Relaxed surfaces of Sr3Ru3O13 (P-1)

Miller indices refer to the conventional cell with roughly a = 5.5 Å, b = 5.3 Å, c = 19.8 Å, alpha = 87.5°, beta = 86.4°, gamma = 89.3°. A slab's termination, or an adsorbate's site, needn't be the most stable one. Unless it was free, the lattice is the bulk crystal's, which may come from another functional.

A (001) slab (26 O, 6 Ru and 6 Sr atoms, net moment 2 μB), relaxed in r2SCAN with the first 20 atoms held:
38
Lattice="5.3222 0 0 0.072 5.4519 0 0 0 33.9724" pbc="T T F"
O 1.543 2.187 12.596
O 3.044 4.777 12.616
O 4.207 2.189 13.694
O 0.378 4.795 13.685
Ru 4.946 3.499 14.635
Sr 2.248 0.775 14.66
O 0.901 2.766 15.622
O 3.674 4.239 15.623
O 0.86 0.039 16.709
O 3.634 1.513 16.709
Ru 4.911 0.779 17.697
Sr 2.286 3.504 17.672
O 0.327 2.09 18.638
O 4.228 4.936 18.646
O 2.993 2.089 19.735
O 1.562 4.953 19.716
Ru 2.254 0.778 20.68
Sr 4.945 3.502 20.684
O 3.537 0.048 21.661
O 1.018 1.56 21.684
O 3.072 1.969 7.702
O 1.511 5.003 7.705
Ru 2.25 0.766 8.68
Sr 4.945 3.495 8.685
O 0.95 1.583 9.604
O 3.609 5.396 9.619
O 3.554 2.723 10.672
O 1.013 4.259 10.679
Sr 4.909 0.768 11.636
Ru 2.287 3.494 11.653
O 3.616 2.718 22.741
O 1.013 4.335 22.699
Ru 2.295 3.519 23.646
Sr 4.929 0.787 23.664
O 1.487 2.326 24.645
O 3.1 4.741 24.617
O 0.368 5.41 26.316
O 1.328 0.079 26.93

A (113) slab (104 O, 24 Ru and 24 Sr atoms, net moment 4 μB), relaxed in r2SCAN with the first 70 atoms held:
152
Lattice="7.5689 0 0 -3.8118 22.1661 0 0 0 30.0966" pbc="T T F"
O 5.086 7.705 12.15
O 0.503 14.382 12.33
O 2.326 12.187 12.37
O 2.474 2.094 12.503
O -0.641 18.95 12.483
Ru 0.855 19.903 12.51
Sr -2.995 20.018 12.567
Sr -1.028 16.414 12.83
Ru 2.754 16.408 12.833
O 2.42 5.08 13.024
O 0.571 7.254 12.992
O 4.175 17.461 12.979
O -0.503 11.817 13.094
O 3.175 22.045 13.073
Ru 0.912 12.881 13.184
Sr 4.695 12.859 13.172
Sr -0.936 9.307 13.509
Ru 2.847 9.285 13.497
O 0.603 0.112 13.632
O 4.262 10.348 13.587
O -0.414 4.704 13.695
O 3.186 14.911 13.688
O 1.338 17.093 13.651
Ru 1.005 5.758 13.849
Sr 4.787 5.751 13.853
Sr 6.758 2.148 14.108
Ru 2.896 2.263 14.165
O 4.397 3.208 14.182
O 1.253 20.088 14.175
O 1.433 9.977 14.312
O 3.256 7.784 14.351
O -1.327 14.46 14.531
O 3.239 0.761 14.948
O 1.344 13.064 14.896
O 1.484 2.958 14.978
O -1.417 17.475 15.12
O -3.188 19.661 15.138
O 6.293 7.36 15.202
O 1.394 5.964 15.565
O 4.38 12.641 15.746
O -1.365 10.446 15.785
O 6.351 0.353 15.919
O 3.237 17.21 15.899
Ru -2.837 18.163 15.926
Sr 0.882 18.277 15.982
Ru -0.938 14.667 16.248
Sr 2.849 14.673 16.246
O 6.297 3.339 16.44
O 4.448 5.513 16.408
O 0.483 15.72 16.395
O 3.374 10.077 16.51
O -0.517 20.304 16.489
Sr 1.003 11.118 16.588
Ru 4.789 11.14 16.6
Ru -0.845 7.544 16.913
Sr 2.941 7.566 16.925
O 0.571 8.607 17.003
O 0.669 20.537 17.047
O 3.463 2.963 17.111
O -0.506 13.17 17.104
O -2.354 15.352 17.066
Sr 1.095 4.01 17.268
Ru 4.882 4.017 17.264
Sr 3.066 0.407 17.524
Ru 6.773 0.522 17.58
O 0.705 1.467 17.597
O -2.439 18.347 17.591
O 5.31 8.237 17.728
O -0.435 6.043 17.767
O 2.55 12.719 17.947
O -1.357 17.753 7.671
O -1.919 21.181 8.116
O -1.316 10.631 8.38
O 0.099 1.138 8.459
O -1.576 14.003 8.934
O 2.813 20.758 8.941
O 6.082 3.733 9.033
O 4.121 16.189 9.009
Ru -3.282 21.766 9.041
O 3.081 1.82 9.343
Ru -1.116 18.078 9.322
Sr 0.324 21.671 9.297
O 0.323 19.179 9.425
Sr 2.706 18.231 9.544
O 6.041 6.889 9.613
O 3.141 13.576 9.57
O 4.156 9.018 9.683
Ru 4.58 14.653 9.734
Sr 0.757 14.483 9.875
Ru -0.954 11.017 9.994
O 0.547 12.03 10.024
O 4.189 1.873 10.089
O -2.515 18.826 10.149
O 3.166 6.451 10.246
Sr 2.9 11.108 10.219
O -0.464 16.655 10.218
Ru 4.62 7.497 10.431
Sr 0.805 7.393 10.542
Ru 6.542 3.978 10.648
O 0.502 4.918 10.662
O -2.735 21.759 10.684
Sr 2.857 3.921 10.775
O -0.375 9.566 10.893
O 5.218 11.705 10.888
O 2.326 16.202 11.124
O 6.89 2.521 11.522
O 5.168 4.715 11.513
O 4.998 14.802 11.468
O 2.299 19.237 11.699
O 0.456 21.417 11.74
O 2.39 9.094 11.797
O 5.246 11.331 18.3
O 3.353 21.17 18.34
O 5.338 1.2 18.398
O 2.639 5.62 18.63
O 2.472 15.724 18.573
O 0.723 17.902 18.563
O 5.309 4.223 18.973
O 2.419 8.719 19.21
O 0.444 10.859 19.205
Sr -2.784 16.505 19.32
O -0.431 15.502 19.433
Ru 1.094 16.452 19.44
O -1.082 20.85 19.417
Sr -0.735 13.032 19.556
Ru 3.019 12.927 19.665
O 4.473 13.974 19.846
O 2.581 1.608 19.943
O 0.525 3.769 19.878
Sr 4.736 9.318 19.878
O 3.458 18.54 20.012
O -0.479 8.395 20.073
Ru 1.022 9.407 20.103
Sr -0.691 5.942 20.222
Ru 3.057 5.772 20.364
O 3.481 11.406 20.417
O 4.495 6.85 20.527
O 1.6 13.541 20.481
Sr 4.93 2.192 20.554
O 7.315 1.241 20.669
Ru 1.181 2.348 20.775
O -3 18.599 20.758
Sr 3.522 20.912 20.78
O 1.562 16.718 21.048
Ru -0.476 20.822 21.042
O 3.518 4.238 21.091
O 1.004 21.821 21.12
O 1.643 6.42 21.163
O -0.042 19.277 21.603
O 1.384 9.793 21.718
O -1.815 21.404 22.002
O 1.422 2.674 22.426

A (-112) slab (104 O, 24 Ru and 24 Sr atoms, net moment 2 μB), relaxed in r2SCAN with the first 82 atoms held:
152
Lattice="7.6695 0 0 1.6238 21.2271 0 0 0 32.7205" pbc="T T F"
O 1.329 10.602 12.592
O 7.192 15.924 12.655
O 4.081 6.107 12.78
O 1.288 13.732 12.901
Ru 1.842 17.935 12.909
O 3.251 18.924 12.907
O 5.841 3.914 13.02
Sr 5.674 18.029 13.016
O 4.041 9.239 13.086
O 6.06 13.439 13.593
Sr 3.666 14.471 13.615
Ru 7.505 14.466 13.616
O 8.121 18.728 13.562
O 1.214 3.6 13.897
O 7.038 8.897 13.956
O 2.214 16.582 13.993
O 5.591 20.275 14.129
O 1.189 6.709 14.223
Ru 1.705 10.999 14.279
Sr 5.539 10.975 14.271
O 3.157 12.019 14.255
O 3.896 2.3 14.461
O 5.214 16.161 14.74
O 5.956 6.434 14.943
Sr 3.573 7.479 14.927
Ru 7.407 7.455 14.919
O 7.923 11.745 14.975
O 5.171 19.415 15.053
O 6.886 1.858 15.203
O 2.074 9.557 15.241
O 7.889 14.856 15.302
Ru 1.607 3.988 15.582
Sr 5.448 3.983 15.583
O 3.052 5.015 15.606
O 2.606 20.941 15.648
O 5.072 9.214 16.112
Sr 3.433 0.423 16.177
O 3.266 14.537 16.175
Ru 7.264 0.514 16.296
O 7.824 4.72 16.3
O 7.474 20.757 16.326
O 5.031 12.345 16.42
Ru 5.585 16.548 16.429
O 6.994 17.537 16.427
O 1.914 2.526 16.54
Sr 1.747 16.642 16.536
O 7.784 7.852 16.606
O 2.134 12.052 17.112
Ru 3.579 13.079 17.136
Sr 7.409 13.084 17.135
O 4.195 17.34 17.082
O 4.958 2.213 17.417
O 3.112 7.51 17.476
O 5.958 15.194 17.513
O 1.665 18.888 17.648
O 4.932 5.322 17.743
Sr 1.613 9.588 17.791
Ru 5.449 9.612 17.799
O 6.9 10.632 17.775
O 7.639 0.913 17.981
O 1.288 14.774 18.26
Ru 3.481 6.068 18.439
Sr 7.316 6.092 18.447
O 2.03 5.047 18.463
O 3.997 10.358 18.495
O 8.914 18.028 18.573
O 2.96 0.471 18.723
O 5.817 8.17 18.761
O 3.962 13.469 18.822
Sr 1.522 2.596 19.103
Ru 5.35 2.601 19.102
O 6.795 3.627 19.125
O 6.349 19.554 19.168
O 1.146 7.827 19.632
O 7.009 13.15 19.695
Sr 8.8 20.263 19.697
O 3.898 3.333 19.82
O 3.548 19.37 19.845
Ru 4.961 20.354 19.816
O 1.105 10.958 19.94
O 5.658 1.139 20.06
O 3.858 6.464 20.126
O 6.732 17.337 8.167
O 5.004 19.7 8.775
O 7.974 19.727 8.926
Ru 6.486 18.828 9.044
O 5.261 11.858 9.103
O 3.55 17.174 9.175
O 5.141 14.834 9.563
Sr 2.636 19.439 9.797
O 2.202 14.775 10.011
Ru 3.721 15.718 10.122
Sr 7.488 15.802 10.131
O 5.182 4.836 10.4
O 3.08 10.262 10.452
O 0.366 0.538 10.608
Ru 5.644 12.475 10.639
O 7.23 13.338 10.614
O 4.955 8.117 10.676
O 6.402 18.114 10.678
Sr 1.881 12.411 10.877
O 1.524 17.559 11.201
O 2.065 7.835 11.38
Ru 3.549 8.87 11.401
Sr 7.305 8.811 11.515
O 4.186 13.028 11.544
O 9.177 20.868 11.472
O 6.142 11.023 11.62
O 3.047 3.35 11.773
O 4.111 16.189 11.799
Ru 5.508 5.359 11.983
O 7.045 6.316 11.993
O 4.894 1.196 12.085
Sr 1.771 5.466 12.162
Sr 7.306 1.76 12.746
O 2.114 0.956 12.792
Ru 3.506 1.985 12.759
O 3.066 16.116 19.935
Ru 1.678 15.083 19.963
Sr 5.546 15.304 19.971
Sr 3.414 11.6 20.556
O 7.957 15.87 20.635
O 5.81 10.749 20.723
Ru 7.346 11.707 20.734
O 1.068 0.883 20.92
O 2.132 13.714 20.946
O 6.714 6.045 21.097
O 0.998 4.038 21.175
Sr 5.549 8.255 21.203
O 5.306 17.421 21.246
Ru 1.636 8.196 21.317
O 3.12 9.232 21.338
O 5.283 20.742 21.52
Sr 3.303 4.655 21.841
O 7.9 8.948 22.043
O 8.071 20.18 22.035
O 5.625 3.729 22.103
Ru 7.211 4.594 22.078
O 4.819 16.526 22.109
O 2.106 6.805 22.266
O 7.667 12.232 22.317
Ru 1.461 1.35 22.597
Sr 5.365 1.266 22.585
O 2.98 2.292 22.711
Sr 4.157 18.854 22.903
O 7.712 2.233 23.159
O 3.252 21.118 23.541
O 7.593 5.21 23.615
Ru 7.981 19.463 23.667
O 6.492 18.568 23.782
O 1.792 18.59 23.937
O 7.738 20.953 24.547

A (1-13) slab (104 O, 24 Ru and 24 Sr atoms, net moment 4.3 μB), relaxed in r2SCAN with the first 76 atoms held:
152
Lattice="7.6695 0 0 -2.6683 22.6713 0 0 0 29.5732" pbc="T T F"
O 5.451 18.545 11.635
O 5.385 1.596 11.653
O 0.408 3.049 11.986
O 0.849 11.889 12.116
O 2.686 14.106 12.095
O 0.78 19.005 12.45
O 2.608 21.189 12.397
O -0.142 7.341 12.5
Sr -0.676 9.798 12.724
Ru 3.155 9.948 12.728
O 3.408 3.364 12.783
O 5.187 5.541 12.779
O -0.212 14.459 12.761
O 4.542 8.94 12.941
Ru 1.241 13.441 12.877
Sr 5.082 13.439 12.882
Sr -0.719 16.991 13.05
Ru 3.115 16.97 13.063
O -0.295 21.576 13.065
O 4.567 15.959 13.204
Sr 4.991 20.544 13.218
Ru 1.157 20.565 13.205
O 2.388 5.925 13.344
Sr 1.859 1.425 13.387
Ru 5.698 1.423 13.391
O 7.15 0.405 13.51
Ru 3.778 4.918 13.548
Sr -0.059 5.061 13.542
O 1.741 9.35 13.511
O 3.53 11.507 13.481
O -0.562 7.516 13.751
O 3.492 18.53 13.819
O 1.664 16.345 13.871
O 4.253 0.757 14.173
O 6.082 2.978 14.151
O -1.149 11.804 14.291
O 1.548 13.263 14.616
O -1.18 18.989 14.633
O 1.459 3.454 14.949
O 1.525 20.403 14.931
O 4.151 4.907 15.282
O 4.592 13.747 15.412
O -1.241 15.964 15.391
O 1.35 0.376 15.693
O 4.523 20.863 15.745
O 3.601 9.199 15.796
Sr 3.067 11.656 16.02
Ru -0.771 11.806 16.024
O -0.518 5.222 16.079
O 1.261 7.399 16.074
O 3.532 16.318 16.057
O 0.616 10.798 16.237
Sr 1.156 15.297 16.177
Ru 4.984 15.299 16.173
Sr 3.024 18.849 16.345
O 6.116 0.763 16.36
Ru -0.811 18.828 16.359
O 0.64 17.817 16.5
Sr 1.064 22.402 16.514
Ru 4.9 22.423 16.5
O 6.131 7.783 16.64
Ru 1.772 3.281 16.687
Sr 5.602 3.283 16.682
O 3.224 2.263 16.805
Ru -0.148 6.776 16.844
Sr 3.684 6.919 16.838
O 5.484 11.208 16.807
O -0.396 13.365 16.776
O 3.181 9.374 17.046
O -0.434 20.388 17.115
O 5.407 18.203 17.167
O 2.156 4.836 17.447
O 0.327 2.615 17.469
O 2.594 13.662 17.587
O 5.292 15.121 17.911
O 2.563 20.847 17.929
O 0.648 9.847 7.83
O -1.01 15.416 8.051
O -0.95 22.507 8.336
O 6.407 7.716 8.678
O 4.864 10.214 8.821
O -1.109 12.535 8.905
Ru 0.215 8.576 8.951
O -1.28 19.283 9.066
O 3.882 5.549 9.227
O 1.641 7.62 9.201
O 4.466 17.175 9.175
O 3.61 12.682 9.368
O 1.419 3.624 9.456
O 7.315 1.411 9.591
Sr 1.254 11.683 9.587
Ru 5.135 11.76 9.588
Sr 4.067 8.01 9.708
Ru -0.624 15.016 9.656
O 3.512 19.708 9.746
O 0.971 14.175 9.759
Sr 3.29 15.123 9.901
Ru 4.987 18.677 9.91
O 6.272 3.973 10.015
Sr 1.077 18.741 10.017
Ru -0.681 22.231 9.991
O 0.823 21.226 10.121
Ru 0.015 2.989 10.248
Sr 3.207 22.148 10.221
Sr 3.806 3.273 10.331
O -0.023 9.632 10.369
O -0.145 16.587 10.439
O 3.6 5.723 10.52
O 5.596 14.568 10.633
O 2.52 1.074 10.805
O -2.101 21.579 10.871
O 2.848 9.966 10.981
O 5.444 11.473 11.319
O 2.7 17.153 11.349
O -2.327 22.24 18.199
O 5.236 5.248 18.253
O 0.158 6.744 18.59
O 0.438 15.671 18.68
O 2.435 18.101 18.806
O 5.073 2.154 18.943
O -0.536 11.025 19.034
O 3.129 0.116 19.087
O 3.022 7.088 19.184
Sr -0.844 13.482 19.242
Ru 2.857 13.946 19.332
Sr 4.9 17.269 19.345
O -0.352 18.146 19.406
Ru 1.148 17.072 19.559
Sr -0.685 20.58 19.561
Ru 3.028 20.625 19.643
Sr 7.392 1.579 19.658
O 2.973 15.714 19.652
O 2.057 2.541 19.814
Sr 6.605 8.729 19.804
Ru 3.628 1.655 19.892
O 4.37 13.277 19.891
O 4.556 19.687 19.866
Sr 1.763 5.039 19.983
Ru 5.561 4.985 19.986
O 7.07 4.035 20.193
O 1.506 13.297 20.205
O 1.36 9.123 20.32
O -0.958 11.186 20.29
O 3.554 22.177 20.28
Ru 2.78 8.164 20.587
O 1.638 20.22 20.596
O 4.135 4.248 20.689
O 5.859 6.532 20.739
O 4.263 9.023 20.837
O 1.168 16.916 21.252
O 4.016 1.26 21.498
O 2.348 6.908 21.721

A (102) slab (78 O, 18 Ru and 18 Sr atoms, net moment 3 μB), relaxed in r2SCAN with the first 64 atoms held:
114
Lattice="5.3222 0 0 -0.7159 22.0147 0 0 0 32.5458" pbc="T T F"
O 3.583 17.421 11.915
O 1.615 15.436 12.304
O 4.228 8.814 12.552
O 1.668 20.949 12.591
O 4.279 14.452 12.791
O 1.54 2.308 12.874
O 1.562 7.862 13.04
Ru 2.352 16.863 13.065
Ru 4.983 10.238 13.295
O 1.063 18.061 13.281
Ru 2.293 3.72 13.529
O 3.706 11.448 13.516
O 1.016 4.926 13.762
O 3.661 19.491 13.917
Ru 2.387 20.702 14.137
O 0.973 12.977 14.16
O 3.609 6.358 14.39
Ru -0.305 14.187 14.382
Ru 2.326 7.561 14.611
O 3.116 16.562 14.636
O 3.858 0.1 14.783
O 0.399 9.973 14.886
O 3.025 3.45 15.064
O 0.45 15.611 15.124
O 1.047 20.291 15.225
O 3.065 8.989 15.37
O 3.746 13.627 15.482
Sr -0.266 18.072 15.511
O 0.344 2.374 15.691
Sr 2.358 11.464 15.728
O 1.09 7.006 15.757
Sr 5.034 4.789 15.988
Sr 0.425 0.032 16.577
Sr 2.392 15.369 16.84
O 3.655 19.83 16.806
O 5.126 2.457 16.905
Sr 5.017 8.762 17.057
O 1.004 13.207 17.085
O 1.687 17.845 17.194
O 3.697 6.551 17.327
O 4.3 11.223 17.443
O 2.456 1.344 17.482
O 4.351 16.861 17.681
O 1.612 4.717 17.765
O 1.634 10.272 17.931
Ru 2.424 19.272 17.956
Ru -0.268 12.647 18.185
O 1.135 20.47 18.172
Ru 2.365 6.129 18.42
O 3.778 13.858 18.407
O 1.088 7.335 18.653
O 3.733 21.9 18.807
Ru 3.174 1.096 19.028
O 1.045 15.386 19.051
O 3.681 8.768 19.281
Ru -0.233 16.596 19.273
Ru 2.398 9.97 19.502
O 3.188 18.972 19.526
O 3.93 2.51 19.674
O 0.471 12.382 19.777
O 3.097 5.859 19.955
O 0.522 18.02 20.015
O 3.137 11.398 20.261
O 1.162 9.415 20.648
O 1.697 18.113 7.574
O 4.391 12.208 7.978
O 1.688 5.701 8.238
Ru 2.294 17.92 9.141
O 3.026 16.322 9.317
O 0.643 10.309 9.467
Ru -0.35 11.763 9.505
O 3.441 3.866 9.611
Ru 2.337 5.22 9.731
O 3.367 19.174 9.669
O 0.872 17.86 10.24
O 0.352 13.209 10.356
O 0.29 0.092 10.616
O 3.022 6.682 10.566
O 3.555 11.315 10.559
Sr -0.289 15.689 10.662
O 0.963 4.716 10.798
Sr 2.362 9.162 10.858
Sr 5.031 2.535 11.091
Sr -0.374 19.68 11.626
O 4.903 0.115 11.749
Sr 2.286 12.941 12
Sr 4.922 6.311 12.247
O 0.961 10.787 12.231
O 3.635 4.147 12.429
O 1.824 0.678 20.121
O 3.789 16.048 20.337
Sr -0.17 20.524 20.321
Sr 2.464 13.894 20.567
O 0.573 4.719 20.818
Sr -0.202 7.156 20.938
Sr 0.435 2.294 21.464
Sr 2.388 17.674 21.708
O 4.505 0.112 21.763
Sr -0.284 11.147 21.906
O -0.138 4.734 21.951
O 1.196 15.521 22.006
O 1.734 20.158 21.997
O 4.398 13.627 22.211
O 3.878 8.976 22.323
Ru 2.416 21.624 22.83
O 2.025 0.962 22.94
O 1.385 7.659 22.89
Ru -0.222 15.074 23.06
O 4.108 16.53 23.099
O 1.725 10.513 23.248
Ru 2.456 8.913 23.422
O 3.06 21.151 24.327
O 0.36 14.629 24.588
O 3.052 8.718 24.99

A (012) slab (130 O, 30 Ru and 30 Sr atoms, net moment 5 μB), relaxed in r2SCAN:
190
Lattice="5.4524 0 0 1.0469 22.0464 0 0 0 38.4823" pbc="T T F"
O 0.408 7.652 7.302
O 2.274 9.626 7.779
O 3.573 13.925 7.796
Sr 1.956 12.028 8.008
O 5.052 10.836 8.27
O 5.101 16.261 8.342
Ru 1.539 8.183 8.435
O 1.153 20.24 8.365
Sr 4.564 18.708 8.478
O 2.844 7.146 8.838
Ru 4.6 14.708 8.982
O 4.906 5.082 9.174
O 6.065 13.704 9.191
O 2.477 17.31 9.187
O 0.664 5.628 9.306
O 4.364 0.238 9.398
O 1.597 0.73 9.527
Ru 1.796 21.191 9.708
O 0.677 8.734 9.923
O 3.336 20.181 9.859
Ru 4.624 10.671 9.964
O 3.316 11.935 9.996
Sr 0.695 3.191 10.142
O 3.143 2.837 10.175
Ru 3.518 1.173 10.642
O 3.636 9.334 10.603
O 3.797 14.903 10.554
O 5.568 18.208 10.621
Ru 1.665 17.33 10.712
Sr 4.473 6.942 10.824
O 5.875 11.311 11.041
O 1.208 20.833 11.336
O 1.099 15.771 11.351
Sr 1.863 13.394 11.497
O 5.018 1.628 11.575
O 2.729 0.339 12
O 0.54 5.018 12.045
O 2.716 17.904 12.056
Sr 4.346 19.893 12.079
Sr 1.801 9.525 12.319
O 2.439 7.04 12.355
O 3.207 11.628 12.821
Sr 4.467 16.009 12.849
O 5.203 8.055 13.017
O 5.259 13.596 13.06
Ru 1.73 5.634 13.206
Sr 0.669 0.401 13.424
O 3 4.479 13.452
O 5.681 18.157 13.461
O 2.621 14.454 13.735
Ru 4.549 12.171 13.828
O 5.854 10.973 13.933
O 2.566 19.975 13.94
O 0.428 2.764 14.226
O 5.243 20.961 14.157
Ru 1.753 18.456 14.301
O 3.207 9.402 14.513
O 4.753 2.138 14.566
O 2.891 17.101 14.646
Ru 4.553 8.251 14.658
O 0.944 5.984 14.763
O 5.841 15.868 15.088
O 3.728 6.812 15.295
Ru 1.89 14.936 15.274
O 2.291 0.445 15.526
O 3.934 12.35 15.475
Sr 4.55 4.385 15.587
Ru 4.566 21.305 15.742
O 5.811 8.786 15.777
O 1.171 13.409 15.888
O 1.164 18.756 15.97
Sr 1.832 10.973 16.116
O 3.08 15.262 16.553
O 3.899 19.925 16.624
Sr 4.537 17.406 16.665
O 5.93 21.816 16.653
Sr 1.832 7.063 17.012
O 0.491 2.697 17.113
O 2.544 4.567 17.189
O 3.242 9.229 17.382
Sr 4.654 13.563 17.619
O 5.3 5.586 17.802
O 5.344 11.108 17.845
O 6.004 15.723 17.988
Ru 1.82 3.215 18.074
Sr 1.834 20.063 18.114
O 3.037 2.013 18.305
O 2.612 12.099 18.369
Ru 4.548 9.663 18.494
O 2.672 17.621 18.498
O 0.414 8.481 18.661
O 5.37 18.516 18.821
O 0.6 0.308 19.112
Ru 1.885 16.14 19.072
O 3.301 7.073 19.154
O 3.197 14.971 19.326
Ru 4.613 5.904 19.411
O 5.946 21.746 19.381
O 1.129 3.538 19.664
O 6.085 13.563 19.819
O 3.825 4.422 19.982
Ru 1.951 12.38 19.985
O 3.885 9.945 20.108
O 3.453 20.028 20.182
Sr 4.669 1.982 20.369
Ru 4.671 18.825 20.411
O 0.496 6.321 20.492
O 1.155 10.936 20.633
O 1.193 16.459 20.679
Sr 1.845 8.48 20.862
O 3.258 12.814 21.095
O 3.944 17.467 21.285
O 5.987 19.346 21.388
Sr 4.666 14.979 21.471
O 2.587 2.104 21.847
Sr 1.964 4.637 21.82
O 0.532 0.226 21.866
O 3.421 6.781 21.924
Sr 4.667 11.071 22.363
O 5.332 3.295 22.511
O 5.327 8.636 22.59
Ru 1.92 0.733 22.743
O 0.689 13.257 22.702
Sr 1.946 17.658 22.893
O 2.564 9.695 23.004
O 4.19 21.588 22.961
Ru 4.609 7.108 23.206
O 2.772 15.232 23.186
O 0.66 6.179 23.392
O 5.557 16.059 23.72
O 3.611 4.95 23.835
Ru 1.946 13.794 23.823
O 1.767 19.905 23.926
O 3.29 12.641 23.964
Ru 4.749 3.594 24.183
O 1.264 1.091 24.332
O 6.096 19.278 24.277
O 3.938 2.073 24.537
O 0.641 11.069 24.548
O 3.878 7.595 24.743
Ru 1.95 9.874 24.651
O 0.826 3.89 25.015
O 3.487 17.566 25.025
Sr 5.835 21.647 25.055
Ru 4.756 16.411 25.27
O 1.24 8.45 25.421
O 1.296 13.983 25.464
Sr 2.036 6.038 25.633
O 3.289 10.418 25.661
O 4.055 15 26.119
Sr 4.696 12.521 26.16
Sr 2.162 2.158 26.404
O 3.793 4.143 26.418
O 5.933 17.017 26.449
O 3.778 21.712 26.479
O 1.484 20.428 26.912
Sr 4.636 8.654 26.983
O 5.296 1.222 27.142
O 5.4 6.278 27.124
O 0.621 10.736 27.441
Sr 2.027 15.106 27.653
Ru 4.841 4.718 27.767
Ru 2.986 20.883 27.84
O 0.941 3.847 27.858
O 2.702 7.146 27.926
O 2.863 12.711 27.881
Sr 5.808 18.853 28.332
O 3.359 19.219 28.309
O 3.182 10.11 28.486
Ru 1.874 11.374 28.517
O 3.17 1.875 28.622
O 5.819 13.315 28.558
Ru 4.71 0.864 28.772
O 4.91 21.326 28.955
O 5.833 16.417 29.144
O 2.145 21.825 29.081
O 4.025 4.742 29.289
O 0.435 8.344 29.29
O 1.592 16.963 29.3
Ru 1.9 7.341 29.5
O 3.651 14.899 29.643
Sr 1.941 3.341 30.004
Ru 4.958 13.864 30.046
O 5.352 1.816 30.116
O 1.4 5.788 30.14
O 1.446 11.211 30.212
Sr 4.544 10.02 30.474
O 2.927 8.124 30.686
O 4.226 12.422 30.706
O 6.09 14.406 31.171

A (11-1) slab (78 O, 18 Ru and 18 Sr atoms, net moment 2.9 μB), relaxed in r2SCAN with the first 56 atoms held:
114
Lattice="7.5689 0 0 -3.441 20.4396 0 0 0 29.9389" pbc="T T F"
Ru 6.773 3.223 12.527
Sr 3.066 3.099 12.562
O 4.546 16.699 12.599
O 5.362 4.284 12.668
O 3.442 8.442 12.68
O -2.817 19.778 12.734
O 3.56 11.59 12.753
Sr -0.657 15.82 13.188
Ru 3.125 15.818 13.194
O 3.295 0.72 13.309
O -2.163 13.722 13.259
O 1.709 16.874 13.345
O 2.606 5.543 13.5
O 4.481 1.266 13.569
O -1.091 8.695 13.596
Ru 1.19 6.599 13.66
Sr 4.972 6.597 13.668
O 7.116 2.629 14.113
O 0.756 10.827 14.102
O 0.873 13.975 14.174
O -1.046 18.14 14.182
O -0.229 5.713 14.25
Ru -2.466 19.19 14.322
Sr 1.253 19.313 14.287
Ru -0.659 9.976 14.746
Sr 3.127 10 14.74
O 1.58 7.9 14.799
O 3.556 15.276 14.831
O 5.495 11.036 14.889
O 3.607 18.464 14.939
O 2.659 2.975 15.108
O 1.373 0.001 15.437
O 4.582 4.925 15.612
O 4.633 8.128 15.727
O 2.697 12.369 15.671
Ru 1.283 13.43 15.813
Sr 5.066 13.405 15.819
O -0.956 15.504 15.759
Ru 3.081 4.211 16.231
Sr -0.625 4.087 16.266
O 0.854 17.687 16.303
O 4.501 0.327 16.438
O 1.67 5.272 16.372
O -0.25 9.43 16.384
O -0.132 12.578 16.457
Ru -0.567 16.806 16.898
Sr 3.22 16.809 16.892
O 7.172 1.708 17.013
O 1.714 14.71 16.963
O -1.983 17.862 17.049
O -1.086 6.532 17.204
O 0.789 2.255 17.273
O 2.786 9.683 17.3
Sr 1.28 7.585 17.372
Ru 5.068 7.587 17.364
O 2.831 19.129 17.887
O 2.316 0.945 7.651
O 4.317 2.774 8.229
O 4.664 6.331 8.334
Ru 2.76 2.166 8.747
O 1.409 3.339 8.733
Sr 6.642 2.228 9.019
O 0.481 18.942 9.041
O 3.436 20.137 9.286
O 0.465 0.228 9.698
O 6.426 4.625 9.719
Ru 4.947 5.661 9.873
O 2.559 7.645 9.976
Sr 1.211 5.516 10.093
O 2.371 17.236 10.267
O 2.935 1.669 10.396
O 4.411 9.809 10.394
O 3.541 4.75 10.505
Ru 0.942 18.219 10.513
O 4.636 13.176 10.55
Sr -2.942 18.381 10.709
O 5.528 6.913 11.031
Ru 3.004 8.979 11.028
O 1.549 10.05 11.088
O -0.509 17.338 11.091
Sr -0.831 9.105 11.187
O 6.316 1.961 11.412
O 1.381 19.371 11.728
O 0.735 3.899 11.885
O -1.06 11.502 11.898
O 0.74 7.153 12.033
Ru 4.976 12.45 12.05
O 2.613 14.524 12.13
Sr 1.315 12.329 12.206
O 4.504 11.815 17.731
O 3.467 3.566 17.76
O 4.845 14.965 17.755
Sr -2.458 20.231 17.925
O 3.657 6.8 18.039
Ru 1.453 20.246 18.047
O 5.695 8.84 18.439
Sr -0.84 11.154 18.399
Ru 3.13 10.976 18.518
O -0.017 16.313 18.526
O 1.561 11.856 18.717
O -0.093 19.595 18.718
O 5.394 1.073 19.071
Sr 1.32 14.265 19.365
O -1.119 13.538 19.483
Ru 4.938 14.601 19.497
O 3.187 16.032 19.506
O 3.592 10.235 19.978
O 3.713 13.491 20.08
O -2.813 18.629 20.125
Sr -0.445 17.854 20.386
O -2.034 15.915 20.571
O 1.961 18.087 20.646
Ru 3.601 17.378 20.717
O 3.77 16.978 22.361
